Relaxed structures from a DFT study of a free-standing 0.64 nm thick (10-10) film of Co (P63/mmc); 6 atomic layers, both faces Co-terminated and cut 0.71 Å above the next layer

They can include metastable forms, forms that only their symmetry keeps from distorting, and reference structures, such as a clean host or a free molecule. Many lattices were held, and may come from another functional.

A film (6 Co atoms, net moment 10.1 μB), relaxed in PBEsol:
6
Lattice="2.454 0 0 0 3.9624 0 0 0 20" pbc="T T F"
Co 1.227 0.991 7.603
Co 0 2.972 8.209
Co 0 0.991 9.655
Co 1.227 2.972 10.345
Co 1.227 0.991 11.791
Co 0 2.972 12.397
